Relaxed structures from a DFT study of an ordered alloy with Be on 1 of 16 Si sites in Si (Fd-3m); neutral Si15Be cell of symmetry F-43m, in shear on (111) along [11-2]

They can include metastable forms, forms that only their symmetry keeps from distorting, and reference structures, such as a clean host or a free molecule. Many lattices were held, and may come from another functional.

The crystal with its guest (Si15Be), relaxed in RPBE with its shear strain held at 38.5% and its other strains free:
{"group": "Cm", "cell": {"a": 12.28, "b": 8.022, "c": 8.464, "beta": 132.88}, "sites": [["Be", "2a", 0.0033, 0, 0.0132], ["Si", "2a", 0.0003, 0.5, 0.012], ["Si", "2a", 0.0005, 0, 0.5091], ["Si", "2a", 0.0009, 0.5, 0.5051], ["Si", "2a", 0.2475, 0, 0.8674], ["Si", "2a", 0.2501, 0, 0.3526], ["Si", "2a", 0.2501, 0.5, 0.8526], ["Si", "2a", 0.2511, 0.5, 0.3711], ["Si", "4b", 0.2474, 0.2542, 0.0058], ["Si", "4b", 0.2532, 0.2453, 0.5112], ["Si", "4b", 0.4981, 0.2559, 0.8816], ["Si", "4b", 0.4994, 0.2512, 0.3599]]}

The crystal with its guest (Si15Be), relaxed in RPBE with its shear strain held at 36.75% and its other strains free:
{"group": "Cm", "cell": {"a": 12.344, "b": 8.014, "c": 8.58, "beta": 133.57}, "sites": [["Be", "2a", 0.0022, 0, 0.0108], ["Si", "2a", 0.0002, 0.5, 0.0108], ["Si", "2a", 0.0003, 0, 0.5083], ["Si", "2a", 0.0006, 0.5, 0.5045], ["Si", "2a", 0.2478, 0, 0.8686], ["Si", "2a", 0.2496, 0, 0.3532], ["Si", "2a", 0.2505, 0.5, 0.8539], ["Si", "2a", 0.2512, 0.5, 0.3721], ["Si", "4b", 0.2474, 0.2542, 0.0049], ["Si", "4b", 0.253, 0.2454, 0.5103], ["Si", "4b", 0.4988, 0.256, 0.8825], ["Si", "4b", 0.4996, 0.2511, 0.3613]]}

The crystal with its guest (Si15Be), relaxed in RPBE with its shear strain held at 33.76% and its other strains free:
{"group": "Cm", "cell": {"a": 12.45, "b": 8.002, "c": 8.773, "beta": 134.71}, "sites": [["Be", "2a", 0.4997, 0.5, 0.9929], ["Si", "2a", 0, 0.5, 0.9916], ["Si", "2a", 0.2487, 0, 0.6269], ["Si", "2a", 0.2489, 0, 0.144], ["Si", "2a", 0.2511, 0.5, 0.6457], ["Si", "2a", 0.2514, 0.5, 0.1291], ["Si", "2a", 0.4999, 0.5, 0.493], ["Si", "2a", 0.5, 0, 0.4966], ["Si", "4b", 0.0001, 0.2489, 0.6365], ["Si", "4b", 0.0002, 0.2437, 0.116], ["Si", "4b", 0.2472, 0.2542, 0.4912], ["Si", "4b", 0.2527, 0.2456, 0.9965]]}
